Relaxed structures from a DFT study of Al on In's site next to N on O's site in In2O3 (Ia-3)

They can include metastable forms and reference structures, such as a clean host or a free molecule. Learned potentials proposed many of the starting structures, and made any amorphous part.

A periodic cell (AlIn63NO95, net moment 1 μB), relaxed in DD-r2SCAN (23.2% exact exchange):
160
Lattice="-10.079 0 10.079 -10.079 0 -10.079 0 -10.079 -10.079" pbc="T T T"
In -10.465 -10.04 -17.665
O -8.925 -8.98 -16.68
O -11.779 -8.819 -16.341
In -10.122 -7.588 -15.505
In -7.574 -9.734 -15.114
O -13.558 -8.889 -14.014
O -11.183 -6.606 -13.964
O -8.99 -8.52 -13.94
O -6.23 -8.977 -13.557
In -9.74 -10.077 -12.598
In -12.601 -7.555 -12.614
In -7.559 -7.56 -12.594
In -10.422 -5.042 -12.615
O -11.268 -8.965 -11.639
O -8.893 -6.144 -11.638
O -14.01 -8.516 -11.273
O -11.182 -3.485 -11.273
O -8.519 -8.889 -11.18
O -3.937 -8.54 -11.243
O -6.14 -6.603 -11.247
O -11.641 -6.227 -11.207
In -10.077 -7.555 -10.425
In -12.598 -9.731 -10.081
In -7.547 -5.381 -10.078
In -12.597 -4.699 -10.083
In -2.549 -9.711 -10.027
In -15.119 -7.559 -9.739
In -4.98 -7.538 -9.691
In -10.078 -2.514 -9.74
O -16.677 -8.89 -8.968
O -6.548 -8.877 -8.973
N -3.252 -6.387 -8.954
O -13.556 -6.23 -8.974
O -8.518 -3.849 -8.969
O -11.637 -1.174 -8.976
O -11.182 -8.512 -8.892
O -8.951 -6.598 -8.894
O -14.007 -3.487 -8.892
O -1.2 -8.412 -8.815
O -13.932 -8.975 -8.519
O -16.305 -6.149 -8.523
O -6.194 -6.121 -8.497
O -11.264 -3.926 -8.525
O -8.904 -1.09 -8.523
O -3.755 -8.933 -8.373
In -15.464 -10.078 -7.555
In -10.421 -10.076 -7.558
In -17.645 -7.558 -7.557
In -12.599 -7.559 -7.558
In -7.548 -7.56 -7.561
Al -2.487 -7.604 -7.56
In -14.775 -5.043 -7.558
In -9.734 -5.039 -7.561
In -12.594 -2.523 -7.556
In -7.572 -2.509 -7.553
In -5.345 -10.065 -7.55
In -4.701 -5.041 -7.505
O -1.243 -6.273 -6.719
O -8.887 -8.969 -6.599
O -11.266 -6.145 -6.602
O -16.309 -3.94 -6.593
O -6.235 -3.927 -6.576
O -13.935 -1.141 -6.591
O -3.824 -6.71 -6.371
O -16.242 -8.52 -6.223
O -6.151 -8.517 -6.227
O -14.015 -6.606 -6.224
O -8.519 -6.226 -6.151
O -8.984 -3.476 -6.226
O -11.185 -1.518 -6.231
O -11.638 -8.891 -6.144
O -18.631 -6.234 -6.146
O -13.556 -3.862 -6.146
O -3.487 -3.877 -6.13
O -6.604 -1.183 -6.141
In -10.076 -7.559 -5.383
In -15.121 -2.528 -5.374
In -5.049 -2.515 -5.366
In -2.481 -5.428 -5.109
In -12.614 -0.316 -5.07
In -7.558 -9.74 -5.036
In -12.599 -5.387 -5.034
In -17.647 -4.708 -5.042
In -7.571 -4.696 -5.03
In -15.122 -7.563 -4.691
In -5.009 -7.564 -4.747
In -10.089 -2.506 -4.699
O -6.583 -6.235 -3.955
O -1.556 -3.869 -3.957
O -13.562 -8.895 -3.921
O -11.188 -6.603 -3.856
O -16.679 -6.232 -3.93
O -11.638 -3.847 -3.931
O -8.526 -1.19 -3.929
O -8.976 -8.525 -3.847
O -16.223 -3.493 -3.846
O -6.152 -3.48 -3.842
O -14.015 -1.551 -3.849
O -3.933 -1.559 -3.844
O -3.846 -6.146 -3.557
O -6.221 -8.968 -3.491
O -13.93 -6.154 -3.473
O -18.966 -3.934 -3.483
O -8.896 -3.929 -3.481
O -11.279 -1.089 -3.493
In -9.743 -10.077 -2.507
In -12.597 -7.572 -2.51
In -7.556 -7.56 -2.523
In -15.455 -5.046 -2.506
In -10.42 -5.042 -2.52
In -5.372 -5.047 -2.539
In -17.635 -2.52 -2.521
In -12.601 -2.515 -2.517
In -7.564 -2.521 -2.51
In -2.518 -2.527 -2.522
In -14.78 0 -2.52
In -4.698 -0.005 -2.505
O -8.887 -6.148 -1.558
O -3.847 -3.948 -1.567
O -16.307 -1.106 -1.551
O -6.231 -1.108 -1.553
O -11.273 -8.985 -1.514
O -13.925 -3.93 -1.54
O -6.135 -6.596 -1.2
O -11.186 -3.485 -1.176
O -19.05 -1.559 -1.189
O -8.973 -1.55 -1.183
O -8.531 -8.884 -1.095
O -11.629 -6.235 -1.131
O -6.589 -3.853 -1.108
O -16.675 -3.849 -1.103
O -13.565 -1.19 -1.095
O -3.48 -1.193 -1.09
In -10.105 -7.556 -0.313
In -15.118 -2.528 -0.33
In -5.038 -2.524 -0.34
In -7.557 -5.381 -0.006
In -12.578 -4.704 0.024
In -17.641 -0.339 0.001
In -7.544 -0.33 0.009
In -10.072 -2.512 0.349
O -8.522 -3.857 1.108
O -11.643 -1.18 1.112
O -8.962 -6.603 1.183
O -14.036 -3.524 1.223
O -16.226 -1.56 1.196
O -6.134 -1.548 1.196
O -11.254 -3.893 1.582
O -8.883 -1.097 1.56
In -9.767 -5.068 2.51
In -12.604 -2.517 2.528
In -7.558 -2.523 2.522
O -13.937 -1.117 3.49
O -8.983 -3.496 3.846
O -11.19 -1.554 3.856
O -6.593 -1.185 3.933
In -12.597 -0.342 5.047
In -10.078 -2.523 5.379
O -8.525 -1.189 6.149
O -11.269 -1.109 6.603

A periodic cell (AlIn63NO95, charge +2, net moment 1 μB), relaxed in r2SCAN:
160
Lattice="-10.1569 0 10.1569 -10.1569 0 -10.1569 0 -10.1569 -10.1569" pbc="T T T"
In -10.505 -10.107 -17.783
O -8.973 -9.033 -16.827
O -11.736 -8.952 -16.389
In -10.161 -7.599 -15.585
In -7.639 -9.802 -15.253
O -13.662 -8.951 -14.132
O -9.054 -8.584 -14.053
O -11.283 -6.651 -14.048
O -6.312 -9.018 -13.681
In -4.781 -10.069 -12.767
In -12.692 -7.635 -12.692
In -7.639 -7.6 -12.707
In -10.487 -5.117 -12.717
O -11.341 -9.068 -11.726
O -8.953 -6.206 -11.714
O -14.117 -8.597 -11.354
O -6.162 -6.674 -11.372
O -8.561 -8.971 -11.28
O -3.892 -8.691 -11.321
O -11.727 -6.309 -11.269
O -11.226 -3.605 -11.348
In -10.15 -7.64 -10.491
In -12.696 -9.826 -10.154
Al -2.576 -9.364 -10.204
In -7.596 -5.446 -10.157
In -12.68 -4.775 -10.14
In -10.073 -2.664 -9.863
In -15.244 -7.639 -9.817
In -5.088 -7.607 -9.813
O -11.967 -1.445 -9.466
O -1.24 -8.72 -9.065
O -3.507 -6.28 -9.051
O -16.828 -8.971 -9.041
O -6.608 -8.966 -9.037
O -11.276 -8.597 -8.954
O -9.024 -6.669 -8.956
O -13.68 -6.293 -9.036
O -8.547 -3.914 -9.014
O -14.122 -3.553 -8.926
O -3.788 -9.066 -8.729
O -14.048 -9.063 -8.58
O -16.454 -6.205 -8.596
O -6.266 -6.198 -8.581
O -11.336 -3.964 -8.571
O -9.094 -1.148 -8.622
In -5.376 -10.153 -7.645
In -17.783 -7.613 -7.624
In -12.696 -7.634 -7.617
In -7.6 -7.626 -7.602
In -2.57 -7.605 -7.608
In -14.921 -5.118 -7.596
In -9.797 -5.107 -7.604
In -4.741 -5.058 -7.608
In -12.717 -2.631 -7.574
In -7.627 -2.538 -7.596
O -1.212 -6.2 -6.66
O -14.015 -1.126 -6.693
O -8.944 -9.045 -6.64
O -11.354 -6.201 -6.649
O -16.444 -3.966 -6.649
O -6.273 -3.949 -6.621
O -11.279 -1.556 -6.4
O -16.368 -8.581 -6.279
O -6.153 -8.599 -6.29
O -14.114 -6.656 -6.278
O -3.969 -6.633 -6.27
O -9.047 -3.506 -6.275
O -11.72 -8.957 -6.179
O -18.751 -6.271 -6.201
O -8.573 -6.279 -6.184
O -13.693 -3.901 -6.164
O -3.51 -3.863 -6.172
O -6.657 -1.194 -6.183
In -10.145 -7.621 -5.421
In -15.252 -2.534 -5.422
In -5.062 -2.525 -5.377
In -7.61 -9.821 -5.074
In -12.684 -5.427 -5.078
In -2.542 -5.403 -5.064
In -17.784 -4.729 -5.08
In -7.609 -4.732 -5.07
In -12.709 -0.334 -5.104
In -15.261 -7.581 -4.758
In -10.15 -2.528 -4.759
In -5.079 -7.609 -4.727
O -13.683 -8.928 -3.974
O -16.811 -6.263 -3.961
O -6.638 -6.264 -3.954
O -11.715 -3.865 -3.984
O -8.565 -1.193 -3.955
O -9.056 -8.59 -3.862
O -11.255 -6.632 -3.881
O -1.574 -3.861 -3.934
O -16.35 -3.503 -3.881
O -6.165 -3.492 -3.857
O -14.114 -1.556 -3.905
O -3.926 -1.536 -3.722
O -11.338 -1.109 -3.575
O -6.279 -9.035 -3.51
O -14.041 -6.19 -3.51
O -3.87 -6.176 -3.483
O -19.114 -3.969 -3.508
O -8.943 -3.947 -3.513
In -12.681 -7.585 -2.579
In -17.768 -2.534 -2.55
In -12.696 -2.53 -2.557
In -9.838 -10.137 -2.507
In -7.62 -7.615 -2.544
In -15.576 -5.063 -2.541
In -10.49 -5.051 -2.542
In -5.406 -5.076 -2.528
In -7.591 -2.535 -2.546
In -14.893 0.001 -2.542
In -9.802 -0.005 -2.546
In -2.451 -2.518 -2.448
O -8.967 -6.195 -1.572
O -14.033 -3.952 -1.57
O -16.435 -1.111 -1.563
O -11.457 -9.018 -1.488
O -3.88 -3.861 -1.52
O -6.076 -1.133 -1.5
O -6.198 -6.648 -1.195
O -11.259 -3.48 -1.21
O -19.196 -1.581 -1.206
O -8.965 -1.569 -1.195
O -8.625 -8.96 -1.109
O -11.74 -6.261 -1.116
O -16.808 -3.89 -1.115
O -6.671 -3.902 -1.117
O -13.663 -1.202 -1.127
In -10.169 -7.605 -0.357
N -2.622 -1.086 -0.366
In -5.16 -2.656 -0.251
In -15.245 -2.534 -0.34
In -7.646 -5.445 0.003
In -12.698 -4.709 0
In -17.795 -0.347 -0.004
In -7.596 -0.337 0.015
In -10.146 -2.533 0.344
O -8.587 -3.89 1.12
O -11.727 -1.201 1.131
O -9.095 -6.677 1.206
O -14.13 -3.492 1.212
O -16.401 -1.571 1.206
O -6.204 -1.582 1.219
O -11.361 -3.953 1.568
O -8.958 -1.11 1.567
In -9.827 -5.069 2.541
In -12.695 -2.53 2.558
In -7.638 -2.534 2.563
In -15.588 -0.005 2.55
In -10.497 0 2.551
O -14.051 -1.109 3.585
O -9.057 -3.505 3.885
O -11.278 -1.562 3.907
O -6.631 -1.19 3.955
In -12.678 -0.332 5.107
In -10.154 -2.537 5.437
O -8.597 -1.19 6.202
O -11.352 -1.09 6.687

A periodic cell (AlIn63NO95, charge +1), relaxed in r2SCAN:
160
Lattice="-10.1569 0 10.1569 -10.1569 0 -10.1569 0 -10.1569 -10.1569" pbc="T T T"
In -10.486 -10.082 -17.744
O -8.951 -9.023 -16.803
O -11.729 -8.941 -16.358
In -10.153 -7.59 -15.572
In -7.617 -9.803 -15.233
O -13.665 -8.961 -14.128
O -9.043 -8.583 -14.043
O -11.28 -6.646 -14.043
O -6.286 -9.011 -13.671
In -4.747 -10.07 -12.725
In -12.695 -7.632 -12.696
In -7.626 -7.604 -12.697
In -10.492 -5.103 -12.711
O -11.345 -9.07 -11.734
O -8.949 -6.203 -11.719
O -14.119 -8.599 -11.354
O -6.159 -6.673 -11.363
O -8.567 -8.971 -11.275
O -3.859 -8.685 -11.295
O -11.721 -6.314 -11.269
O -11.22 -3.6 -11.35
In -10.149 -7.638 -10.497
In -12.696 -9.824 -10.158
Al -2.574 -9.633 -10.193
In -7.605 -5.433 -10.153
In -12.695 -4.778 -10.154
In -10.154 -2.583 -9.867
In -15.242 -7.637 -9.815
In -5.062 -7.631 -9.821
O -16.828 -8.973 -9.039
O -6.62 -8.956 -9.044
O -1.244 -8.769 -9.048
O -11.272 -8.6 -8.958
O -9.036 -6.652 -8.957
O -13.668 -6.313 -9.037
O -3.507 -6.285 -9.047
O -8.583 -3.884 -9.037
O -14.135 -3.597 -8.917
O -3.795 -9.114 -8.718
O -14.048 -9.069 -8.582
O -16.448 -6.206 -8.592
O -6.266 -6.199 -8.59
O -11.354 -3.906 -8.587
O -9.116 -1.125 -8.627
In -5.393 -10.156 -7.652
In -17.773 -7.606 -7.62
In -12.695 -7.636 -7.617
In -7.606 -7.616 -7.611
In -2.567 -7.636 -7.631
In -14.91 -5.113 -7.595
In -9.816 -5.077 -7.62
In -4.743 -5.07 -7.609
In -12.755 -2.561 -7.644
In -7.639 -2.542 -7.611
O -11.355 -6.188 -6.656
O -1.212 -6.21 -6.667
O -14.032 -1.113 -6.672
O -8.95 -9.038 -6.645
O -16.442 -3.972 -6.643
O -6.28 -3.949 -6.633
O -11.287 -1.545 -6.411
O -16.354 -8.581 -6.274
O -6.168 -8.595 -6.29
O -14.109 -6.653 -6.271
O -3.965 -6.649 -6.283
O -9.053 -3.498 -6.277
O -11.722 -8.957 -6.185
O -18.748 -6.268 -6.197
O -8.582 -6.266 -6.194
O -13.674 -3.88 -6.172
O -3.516 -3.871 -6.178
O -6.667 -1.195 -6.196
In -10.148 -7.613 -5.425
In -15.246 -2.54 -5.423
In -5.069 -2.525 -5.38
In -7.613 -9.821 -5.078
In -12.687 -5.419 -5.074
In -2.543 -5.408 -5.068
In -17.78 -4.726 -5.078
In -7.61 -4.73 -5.068
In -12.71 -0.339 -5.101
In -10.15 -2.527 -4.757
In -15.243 -7.588 -4.743
In -5.082 -7.61 -4.731
O -13.663 -8.931 -3.962
O -16.806 -6.264 -3.961
O -6.643 -6.264 -3.951
O -11.708 -3.871 -3.976
O -8.561 -1.196 -3.953
O -9.056 -8.587 -3.868
O -11.261 -6.644 -3.874
O -1.579 -3.859 -3.936
O -16.346 -3.504 -3.875
O -6.171 -3.5 -3.866
O -14.112 -1.565 -3.896
O -3.949 -1.53 -3.751
O -11.337 -1.114 -3.574
O -6.281 -9.036 -3.509
O -14.028 -6.198 -3.494
O -3.878 -6.197 -3.503
O -19.113 -3.969 -3.511
O -8.941 -3.947 -3.507
In -12.693 -2.537 -2.554
In -9.841 -10.143 -2.518
In -12.67 -7.617 -2.536
In -7.624 -7.611 -2.541
In -15.572 -5.073 -2.538
In -10.482 -5.066 -2.537
In -5.399 -5.069 -2.513
In -17.772 -2.537 -2.549
In -7.572 -2.538 -2.522
In -14.894 -0.002 -2.545
In -9.798 -0.009 -2.544
In -2.469 -2.488 -2.426
O -8.965 -6.199 -1.557
O -14.031 -3.958 -1.567
O -3.852 -3.952 -1.55
O -16.434 -1.114 -1.565
O -11.447 -9.1 -1.459
O -6.138 -1.096 -1.539
O -6.198 -6.651 -1.193
O -11.264 -3.495 -1.206
O -19.197 -1.575 -1.209
O -8.988 -1.573 -1.196
O -8.619 -8.959 -1.115
O -11.722 -6.279 -1.106
O -16.805 -3.89 -1.115
O -6.613 -3.86 -1.09
O -13.664 -1.205 -1.126
N -3.094 -1.248 -0.596
In -10.183 -7.643 -0.334
In -15.245 -2.537 -0.342
In -4.991 -2.514 -0.278
In -7.621 -5.418 -0.006
In -12.697 -4.723 0.001
In -17.798 -0.345 -0.011
In -7.592 -0.348 0.009
In -10.15 -2.536 0.344
O -2.014 -1.303 0.572
O -8.597 -3.896 1.118
O -11.731 -1.204 1.123
O -9.09 -6.685 1.208
O -14.134 -3.499 1.207
O -16.411 -1.572 1.198
O -6.204 -1.58 1.212
O -11.366 -3.958 1.567
O -8.96 -1.116 1.566
In -9.827 -5.077 2.537
In -7.623 -2.542 2.546
In -15.593 -0.007 2.548
In -10.497 -0.004 2.546
In -12.701 -2.535 2.552
O -14.055 -1.114 3.568
O -9.054 -3.505 3.878
O -11.283 -1.566 3.89
O -6.636 -1.196 3.958
In -12.685 -0.338 5.102
In -10.161 -2.541 5.43
O -8.591 -1.194 6.2
O -11.341 -1.095 6.649

A periodic cell (AlIn63NO95, net moment 1 μB), relaxed in r2SCAN:
160
Lattice="-10.1569 0 10.1569 -10.1569 0 -10.1569 0 -10.1569 -10.1569" pbc="T T T"
In -10.547 -10.117 -17.802
O -8.995 -9.049 -16.811
O -11.874 -8.887 -16.473
In -10.2 -7.649 -15.626
In -7.632 -9.81 -15.231
O -13.662 -8.959 -14.121
O -11.27 -6.659 -14.074
O -9.057 -8.585 -14.05
O -6.277 -9.045 -13.66
In -9.815 -10.155 -12.696
In -12.699 -7.613 -12.712
In -7.616 -7.619 -12.691
In -10.503 -5.081 -12.713
O -11.354 -9.032 -11.732
O -8.963 -6.193 -11.73
O -14.117 -8.579 -11.359
O -11.271 -3.511 -11.358
O -8.583 -8.959 -11.268
O -3.968 -8.604 -11.327
O -6.189 -6.654 -11.332
O -11.733 -6.273 -11.296
In -10.156 -7.613 -10.507
In -12.695 -9.805 -10.159
In -7.607 -5.423 -10.157
In -12.694 -4.735 -10.161
In -2.571 -9.785 -10.104
In -15.236 -7.617 -9.813
In -5.014 -7.589 -9.762
In -10.156 -2.533 -9.815
O -16.808 -8.96 -9.035
O -6.597 -8.946 -9.042
O -11.27 -8.577 -8.962
O -9.02 -6.65 -8.965
N -3.285 -6.426 -9.001
O -13.66 -6.277 -9.042
O -8.583 -3.88 -9.038
O -14.113 -3.512 -8.962
O -11.729 -1.18 -9.044
O -1.217 -8.469 -8.882
O -14.041 -9.043 -8.584
O -16.43 -6.197 -8.587
O -6.246 -6.169 -8.561
O -11.349 -3.955 -8.589
O -8.975 -1.1 -8.587
O -3.782 -8.994 -8.433
In -10.501 -10.154 -7.617
In -5.386 -10.141 -7.61
Al -2.508 -7.66 -7.62
In -17.781 -7.616 -7.615
In -12.696 -7.618 -7.616
In -7.607 -7.619 -7.621
In -14.889 -5.081 -7.616
In -9.808 -5.078 -7.619
In -4.728 -5.085 -7.574
In -12.691 -2.542 -7.615
In -7.629 -2.53 -7.613
O -1.252 -6.327 -6.777
O -8.957 -9.037 -6.652
O -11.352 -6.193 -6.652
O -16.434 -3.969 -6.645
O -6.275 -3.959 -6.632
O -14.044 -1.15 -6.644
O -3.844 -6.773 -6.417
O -16.369 -8.585 -6.27
O -6.2 -8.581 -6.274
O -14.122 -6.658 -6.271
O -9.05 -3.503 -6.273
O -11.272 -1.531 -6.278
O -11.729 -8.961 -6.193
O -18.775 -6.282 -6.194
O -8.584 -6.273 -6.2
O -13.659 -3.892 -6.194
O -3.51 -3.911 -6.182
O -6.656 -1.192 -6.191
In -10.154 -7.617 -5.424
In -15.238 -2.547 -5.416
In -5.086 -2.538 -5.411
In -7.617 -9.815 -5.075
In -2.497 -5.471 -5.15
In -12.697 -5.43 -5.072
In -17.783 -4.744 -5.081
In -7.627 -4.732 -5.072
In -12.71 -0.319 -5.11
In -5.05 -7.623 -4.782
In -15.24 -7.622 -4.727
In -10.167 -2.527 -4.735
O -16.809 -6.279 -3.958
O -6.636 -6.282 -3.983
O -11.729 -3.878 -3.959
O -1.569 -3.9 -3.986
O -8.59 -1.199 -3.958
O -13.666 -8.966 -3.949
O -9.044 -8.59 -3.878
O -11.276 -6.656 -3.884
O -16.35 -3.518 -3.877
O -6.201 -3.507 -3.875
O -14.12 -1.564 -3.881
O -3.962 -1.574 -3.876
O -3.877 -6.194 -3.586
O -6.268 -9.035 -3.517
O -14.039 -6.204 -3.498
O -19.114 -3.963 -3.508
O -8.966 -3.959 -3.507
O -11.365 -1.1 -3.518
In -5.415 -5.087 -2.56
In -9.819 -10.155 -2.526
In -12.695 -7.632 -2.529
In -7.616 -7.619 -2.542
In -15.575 -5.085 -2.525
In -10.502 -5.08 -2.538
In -17.771 -2.539 -2.541
In -12.699 -2.535 -2.536
In -7.623 -2.541 -2.53
In -2.538 -2.547 -2.541
In -14.894 0 -2.54
In -4.734 -0.006 -2.524
O -8.961 -6.198 -1.569
O -14.034 -3.96 -1.552
O -3.878 -3.977 -1.581
O -16.432 -1.115 -1.565
O -6.278 -1.119 -1.566
O -11.359 -9.054 -1.525
O -6.186 -6.648 -1.208
O -11.276 -3.514 -1.182
O -19.195 -1.572 -1.198
O -9.041 -1.564 -1.191
O -8.596 -8.954 -1.104
O -11.725 -6.285 -1.136
O -16.805 -3.879 -1.114
O -6.642 -3.885 -1.119
O -13.668 -1.196 -1.107
O -3.506 -1.2 -1.1
In -10.184 -7.616 -0.314
In -15.235 -2.546 -0.335
In -5.077 -2.544 -0.343
In -7.616 -5.423 -0.005
In -12.679 -4.744 0.03
In -17.778 -0.342 0.002
In -7.601 -0.333 0.008
In -10.15 -2.533 0.352
O -8.586 -3.888 1.119
O -11.733 -1.187 1.121
O -9.029 -6.656 1.191
O -14.141 -3.54 1.229
O -16.354 -1.572 1.202
O -6.183 -1.561 1.203
O -11.339 -3.921 1.597
O -8.952 -1.107 1.573
In -9.842 -5.107 2.531
In -12.7 -2.535 2.547
In -7.616 -2.541 2.541
In -15.585 0 2.543
O -14.046 -1.127 3.516
O -9.051 -3.522 3.877
O -11.277 -1.566 3.887
O -6.644 -1.192 3.961
In -12.695 -0.345 5.086
In -10.156 -2.542 5.421
O -8.59 -1.197 6.198
O -11.355 -1.119 6.655
